Relaxed surfaces of C5Be8Mg2 (I4/mmm)

Miller indices refer to the conventional cell with roughly a = 3.1 Å, c = 24.0 Å. A slab's termination, or an adsorbate's site, needn't be the most stable one. Unless it was free, the lattice is the bulk crystal's, which may come from another functional.

A (001) slab (8 Be, 5 C and 2 Mg atoms), relaxed in r2SCAN:
15
Lattice="3.1062 0 0 0 3.1062 0 0 0 24.5151" pbc="T T F"
Mg 0 0 7.112
C 1.553 1.553 7.963
Be 1.553 0 9.008
Be 0 1.553 9.008
C 0 0 10.113
Be 1.553 0 11.176
Be 0 1.553 11.176
C 1.553 1.553 12.258
Be 1.553 0 13.339
Be 0 1.553 13.339
C 0 0 14.402
Be 1.553 0 15.507
Be 0 1.553 15.507
C 1.553 1.553 16.552
Mg 0 0 17.403
